Relaxed surfaces of SnAg3Li3 (R3m)

Miller indices refer to the conventional cell with roughly a = 4.6 Å, c = 19.6 Å. A slab's termination, or an adsorbate's site, needn't be the most stable one. Unless it was free, the lattice is the bulk crystal's, which may come from another functional.

A (0001) slab (6 Ag, 6 Li and 2 Sn atoms), relaxed in r2SCAN+rVV10 with the first 6 atoms held:
14
Lattice="4.5391 0 0 -2.2696 3.931 0 0 0 26.4134" pbc="T T F"
Ag 0 2.621 11.038
Li 2.27 1.31 11.875
Ag 0 0 12.717
Li 0 2.621 13.696
Sn 2.27 1.31 14.702
Ag 0 0 15.628
Li 0 0 7.156
Sn 0 2.621 8.25
Ag 2.27 1.31 8.887
Li 0 0 9.987
Li 0 2.621 16.365
Ag 2.27 1.31 17.571
Li 0 0 18.51
Ag 0 2.621 18.841

A (0001) slab (6 Ag, 6 Li and 2 Sn atoms), relaxed in r2SCAN+rVV10 with the first 6 atoms held:
14
Lattice="4.5391 0 0 -2.2696 3.931 0 0 0 26.3851" pbc="T T F"
Sn 0 2.621 10.864
Ag 2.27 1.31 11.79
Li 0 0 12.689
Ag 0 2.621 13.696
Li 2.27 1.31 14.533
Ag 0 0 15.376
Ag 0 0 7.502
Li 0 2.621 7.948
Ag 2.27 1.31 8.786
Li 0 0 9.986
Li 0 2.621 16.428
Sn 2.27 1.31 17.698
Ag 0 0 18.174
Li 0 2.621 19.264

A (10-17) slab (15 Ag, 15 Li and 5 Sn atoms), relaxed in r2SCAN+rVV10 with the first 7 atoms held:
35
Lattice="4.5391 0 0 -2.2696 11.2396 0 0 0 23.6316" pbc="T T F"
Ag 0 8.072 11.744
Li 0 1.577 11.847
Sn 2.27 3.227 11.783
Ag 0 4.832 11.785
Li 2.27 6.421 11.808
Li 2.27 9.625 11.818
Ag 0 11.181 11.888
Li 2.275 6.428 7.028
Li 2.274 3.405 7.065
Sn 0.005 7.898 7.147
Li 0.005 11.135 7.186
Ag 2.275 9.363 7.375
Ag 0.003 2.093 7.532
Ag 0.004 4.945 7.527
Sn 0.005 0.007 9.349
Ag 2.275 4.901 9.442
Ag 2.274 1.657 9.464
Li 0.004 9.558 9.526
Li 0.004 6.459 9.63
Li 0.005 3.303 9.691
Ag 2.273 7.882 9.708
Ag 4.537 0.002 14.016
Li 2.268 1.523 14.029
Ag 2.27 8.165 13.953
Li 2.269 4.736 14.059
Li 0 9.595 14.131
Ag -0.001 3.088 14.153
Sn 0 6.452 14.15
Ag 2.27 3.104 16.077
Ag 2.269 6.345 16.083
Ag 2.268 0.026 16.236
Li 0 1.513 16.447
Sn 2.268 9.675 16.384
Li -0.001 4.721 16.481
Li 0 8.002 16.784

A (11-20) slab (15 Ag, 15 Li and 5 Sn atoms), relaxed in r2SCAN+rVV10:
35
Lattice="7.0046 0 0 -2.9414 7.291 0 0 0 23.4783" pbc="T T F"
Sn 0.032 0.095 6.886
Li 1.527 6.253 6.947
Li 5.019 2.044 6.988
Li 0.819 3.06 7.184
Ag -1.076 5.412 7.392
Ag 3.34 4.209 7.479
Ag 2.592 0.954 7.552
Ag 4.722 0.467 9.414
Ag 0.41 1.407 9.419
Sn -1.349 3.54 9.389
Ag 1.208 4.789 9.373
Li 3.73 5.806 9.44
Li 2.946 2.632 9.555
Li -0.691 6.722 9.672
Ag 2.579 1.139 11.739
Li 5.052 2.071 11.739
Li 0.678 3.117 11.739
Ag 3.109 4.229 11.739
Ag -1.201 5.07 11.739
Li 1.382 6.273 11.739
Sn 4.022 7.274 11.739
Li -0.691 6.722 13.806
Li 2.946 2.632 13.923
Li 3.73 5.806 14.039
Ag 4.722 0.467 14.064
Ag 0.41 1.407 14.059
Sn -1.349 3.54 14.089
Ag 1.208 4.789 14.105
Ag 2.592 0.954 15.926
Ag 3.34 4.209 16
Ag -1.076 5.412 16.086
Li 0.819 3.06 16.294
Li 5.019 2.044 16.491
Li 1.527 6.253 16.531
Sn 0.032 0.095 16.592

A (10-14) slab (24 Ag, 24 Li and 8 Sn atoms), relaxed in r2SCAN+rVV10 with the first 20 atoms held:
56
Lattice="8.3468 0 0 0 9.0783 0 0 0 26.6373" pbc="T T F"
Ag 7.651 2.27 11.244
Ag 7.651 6.809 11.244
Li 0.889 0 11.649
Li 0.889 4.539 11.649
Sn 2.495 2.27 12.038
Sn 2.495 6.809 12.038
Ag 4.038 0 12.476
Ag 4.038 4.539 12.476
Li 5.561 2.27 12.931
Li 5.561 6.809 12.931
Ag 7.167 0 13.319
Ag 7.167 4.539 13.319
Li 0.294 2.27 13.813
Li 0.294 6.809 13.813
Ag 1.773 0 14.303
Ag 1.773 4.539 14.303
Li 3.357 2.27 14.709
Li 3.357 6.809 14.709
Sn 4.963 0 15.097
Sn 4.963 4.539 15.097
Li 3.655 2.483 7.725
Li 3.655 6.595 7.725
Ag 2.412 0 7.794
Li 6.893 2.307 8.286
Li 6.893 6.771 8.286
Ag 5.188 0 8.416
Ag 5.457 4.539 8.561
Sn 0.138 4.539 8.838
Sn 8.178 0 8.938
Ag 1.459 2.217 9.428
Ag 1.459 6.861 9.428
Li 3.026 4.539 9.845
Li 3.137 0 10.104
Ag 4.763 2.306 10.247
Ag 4.763 6.773 10.247
Li 6.184 0 10.872
Li 6.284 4.539 10.899
Ag 6.532 2.278 15.59
Ag 6.532 6.8 15.59
Li 7.927 0 15.902
Li 7.998 4.539 16.013
Ag 1.229 2.192 16.372
Ag 1.229 6.886 16.372
Li 2.61 4.539 16.721
Li 2.798 0 16.882
Ag 4.223 2.373 17.275
Ag 4.223 6.705 17.275
Li 5.828 4.539 17.949
Li 5.691 0 18.053
Ag 0.478 0 18.322
Sn 7.413 2.301 18.264
Sn 7.413 6.777 18.264
Ag 0.596 4.539 18.59
Ag 3.371 4.539 19.049
Li 2.043 2.163 19.054
Li 2.043 6.916 19.054
